Relaxed structures from a DFT study of the gas-phase oxidative addition Ir(acac) + HCl → IrH(acac)Cl; acac: acetylacetonate

They can include metastable forms and fragments. Learned potentials proposed many of the starting structures.

A free molecule (5 C, 1 Cl, 8 H, 1 Ir and 2 O atoms, singlet), relaxed in ωB97X-D3(BJ):
17
pbc="F F F"
Ir 1.77 -0.571 -0.511
C -0.6 1.693 2.041
H -0.707 2.649 1.504
H -0.2 1.873 3.047
H -1.601 1.238 2.105
C 0.314 0.789 1.271
O 1.364 0.346 1.722
C 0 0.386 -0.137
H -0.424 1.139 -0.809
C -0.278 -1.018 -0.439
C -1.157 -1.455 -1.573
H -2.171 -1.639 -1.182
H -1.218 -0.68 -2.35
H -0.77 -2.389 -2
O 0.345 -1.869 0.304
Cl 3.66 0.515 -1.008
H 1.673 -1.008 -1.985

A free molecule (5 C, 1 Cl, 8 H, 1 Ir and 2 O atoms, triplet), relaxed in ωB97X-D3(BJ):
17
pbc="F F F"
Ir -0.031 1.53 2.029
C 2.435 -0.12 -1.244
H 3.24 -0.527 -0.612
H 2.787 0.845 -1.639
H 2.236 -0.808 -2.075
C 1.217 0.118 -0.389
O 1.368 0.908 0.583
C -0.005 -0.53 -0.698
H -0.029 -1.194 -1.561
C -1.176 -0.373 0.032
C -2.433 -1.099 -0.361
H -2.29 -1.726 -1.251
H -2.765 -1.725 0.482
H -3.228 -0.362 -0.553
O -1.32 0.374 1.081
Cl 1.245 2.851 3.203
H -1.253 1.84 2.975

The reactants' complex (5 C, 1 Cl, 8 H, 1 Ir and 2 O atoms, singlet), relaxed in ωB97X-D3(BJ):
17
pbc="F F F"
Ir 1.274 0.864 -1.875
C -2.686 -0.431 -1.139
H -3.169 -0.81 -0.229
H -3.221 0.467 -1.486
H -2.764 -1.189 -1.933
C -1.234 -0.091 -0.915
O -0.623 0.357 -1.937
C -0.653 -0.278 0.359
H -1.308 -0.672 1.137
C 0.667 -0.018 0.741
C 1.111 -0.282 2.158
H 1.481 0.653 2.607
H 0.298 -0.681 2.777
H 1.945 -1.001 2.153
O 1.606 0.446 -0.01
Cl 3.541 1.476 -1.827
H 3.737 1.189 -0.581
